Relaxed structures: LaPd4Al

One point defect at a time was put into LaPd4Al: La vacancy; La interstitial. The perfect cell has 36 atoms. Its lattice was held, and the atoms relaxed.

A neutral La vacancy in LaPd4Al (Cmmm), 36-atom cell, relaxed in r2SCAN:
{"group": "Cmmm", "cell": {"a": 8.722, "b": 16.921, "c": 8.863}, "sites": [["Al", "4l", 0, 0.5, 0.2436], ["Al", "8n", 0, 0.1644, 0.2466], ["La", "2d", 0, 0, 0.5], ["La", "4i", 0, 0.3317, 0], ["La", "4j", 0, 0.3343, 0.5], ["Pd", "4g", 0.1662, 0.5, 0], ["Pd", "4h", 0.159, 0.5, 0.5], ["Pd", "8m", 0.25, 0.25, 0.2461], ["Pd", "8p", 0.1587, 0.161, 0], ["Pd", "8q", 0.1587, 0.1677, 0.5], ["Pd", "16r", 0.2432, 0.4157, 0.252]]}

A neutral La vacancy in LaPd4Al (Cmmm), 36-atom cell, relaxed in PBEsol:
{"group": "Cmmm", "cell": {"a": 8.676, "b": 16.697, "c": 8.803}, "sites": [["Al", "4l", 0, 0.5, 0.2435], ["Al", "8n", 0, 0.164, 0.2465], ["La", "2d", 0, 0, 0.5], ["La", "4i", 0, 0.3319, 0], ["La", "4j", 0, 0.3341, 0.5], ["Pd", "4g", 0.168, 0.5, 0], ["Pd", "4h", 0.1596, 0.5, 0.5], ["Pd", "8m", 0.25, 0.25, 0.2462], ["Pd", "8p", 0.1599, 0.1612, 0], ["Pd", "8q", 0.1596, 0.1678, 0.5], ["Pd", "16r", 0.2435, 0.4157, 0.2521]]}

A neutral La interstitial in LaPd4Al (Cmmm), 36-atom cell, relaxed in r2SCAN:
37
Lattice="0 8.7217 0 0 0 8.8628 8.4607 4.3609 0" pbc="T T T"
Pd 5.637 5.695 0.011
Pd 2.847 10.117 0.005
La 2.846 4.335 0.132
La 5.552 8.637 0.3
La 0.081 0.235 0.438
Pd 4.268 2.204 2.216
Pd 1.459 2.292 2.216
Al 5.638 4.329 2.216
Al 0.012 4.398 2.216
Pd 1.381 6.53 2.216
Pd 4.173 6.493 2.216
Pd 7.019 6.596 2.216
Al 2.822 8.726 2.216
Pd 7.055 10.913 2.216
La 0.081 0.235 3.994
La 5.552 8.637 4.132
La 2.846 4.335 4.299
Pd 5.637 5.695 4.421
Pd 8.438 7.396 4.436
Pd 2.847 10.117 4.427
Pd 2.722 7.336 4.455
Pd 8.422 10.16 4.497
Pd 5.76 11.656 4.571
Pd 1.297 1.961 6.647
Pd 4.018 2.44 6.647
Al 0.084 4.241 6.647
Al 5.24 4.559 6.647
Pd 1.822 6.023 6.647
Pd 7.069 6.449 6.647
Pd 4.417 6.906 6.647
Al 2.827 8.747 6.647
Pd 6.209 9.535 6.647
La 7.924 11.91 6.647
Pd 5.76 11.656 8.724
Pd 2.722 7.336 8.839
Pd 8.422 10.16 8.797
Pd 8.438 7.396 8.859

A neutral La interstitial in LaPd4Al (Cmmm), 36-atom cell, relaxed in PBEsol:
37
Lattice="0 8.6763 0 0 0 8.803 8.3485 4.3381 0" pbc="T T T"
Pd 5.556 5.676 0.009
Pd 2.803 10.067 0.008
La 2.802 4.307 0.145
La 5.484 8.596 0.291
La 0.064 0.218 0.446
Pd 1.434 2.27 2.201
Al 5.554 4.308 2.201
Al 0.005 4.374 2.201
Pd 1.357 6.5 2.201
Pd 4.116 6.461 2.201
Pd 6.921 6.559 2.201
Al 2.789 8.676 2.201
Pd 4.21 10.863 2.201
Pd 6.958 10.856 2.201
La 0.064 0.218 3.955
La 5.484 8.596 4.11
La 2.802 4.307 4.257
Pd 5.556 5.676 4.392
Pd 2.689 7.286 4.427
Pd 8.325 7.344 4.404
Pd 2.803 10.067 4.393
Pd 8.305 10.113 4.477
Pd 5.679 11.587 4.54
Pd 1.281 1.952 6.602
Pd 3.952 2.425 6.602
Al 0.086 4.217 6.602
Al 5.161 4.528 6.602
Pd 1.822 5.969 6.602
Pd 6.983 6.402 6.602
Pd 4.376 6.888 6.602
Al 2.795 8.703 6.602
Pd 6.15 9.544 6.602
La 7.867 11.897 6.602
Pd 8.305 10.113 8.728
Pd 5.679 11.587 8.664
Pd 2.689 7.286 8.778
Pd 8.325 7.344 8.801
